Relaxed structures: Im-3m K(110) on P21/m HfSe3(001)

2 cells of K(110) on 2 of HfSe3(001), with [001] along [100]; the film is strained by +1.4% and −0.7% in the plane and −0.8% along its normal. The learned potential PET-MAD placed the film on the substrate, for up to three pairs of terminations. DFT then relaxed up to 6 Å on each side of the interface, with the rest of the substrate held and the rest of the film rigid, and the same atoms of each slab alone.

The interface (Hf12K8Se36), relaxed in r2SCAN+rVV10:
56
Lattice="0 5.3766 0 -7.4461 0 0 0 0 51.84" pbc="T T F"
Se -6.521 2.143 6.627
Se -2.799 2.143 6.627
Se -6.514 5.163 6.606
Se -2.791 5.163 6.606
Hf -4.657 0.96 8.227
Hf -0.933 0.96 8.227
Se -4.654 3.65 9.217
Se -0.931 3.65 9.217
Se -6.516 0.956 10.197
Se -2.793 0.956 10.197
Hf -6.515 3.645 11.184
Hf -2.792 3.645 11.184
Se -4.654 2.452 12.782
Se -0.931 2.452 12.782
Se -4.654 4.816 12.814
Se -0.931 4.816 12.814
Se -6.515 1.014 16.025
Se -2.792 1.014 16.025
Se -6.515 3.378 16.057
Se -2.792 3.378 16.057
Hf -4.654 2.184 17.654
Hf -0.931 2.184 17.654
Se -4.654 4.875 18.633
Se -0.931 4.875 18.633
Se -6.515 2.185 19.621
Se -2.792 2.185 19.621
Hf -6.515 4.876 20.6
Hf -2.792 4.876 20.6
Se -4.654 0.67 22.229
Se -0.931 0.67 22.229
Se -4.654 3.683 22.197
Se -0.931 3.683 22.197
Se -6.515 2.244 25.44
Se -2.792 2.244 25.44
Se -6.515 4.609 25.472
Se -2.792 4.609 25.472
Hf -4.654 3.415 27.07
Hf -0.931 3.415 27.07
Se -4.644 0.728 28.086
Se -0.941 0.728 28.086
Se -6.515 3.414 29.009
Se -2.792 3.414 29.023
Hf -6.516 0.727 30.043
Hf -2.793 0.728 30.093
Se -4.675 2.062 31.59
Se -0.912 2.063 31.589
Se -4.674 4.768 31.589
Se -0.912 4.767 31.588
K -2.794 3.417 33.746
K -6.524 0.725 33.891
K -3.546 0.688 37.799
K -7.282 3.38 37.812
K -7.287 0.684 41.559
K -3.564 3.372 41.559
K -3.562 0.683 45.272
K -7.285 3.371 45.272

The strained slab of Im-3m K(110) alone (K8), relaxed in r2SCAN+rVV10:
8
Lattice="0 5.3766 0 -7.4461 0 0 0 0 25.6" pbc="T T F"
K -6.931 0.687 7.247
K -3.2 3.356 7.276
K -3.575 0.681 10.963
K -7.295 3.374 10.958
K -7.294 0.681 14.64
K -3.571 3.369 14.64
K -3.569 0.68 18.353
K -7.292 3.368 18.353
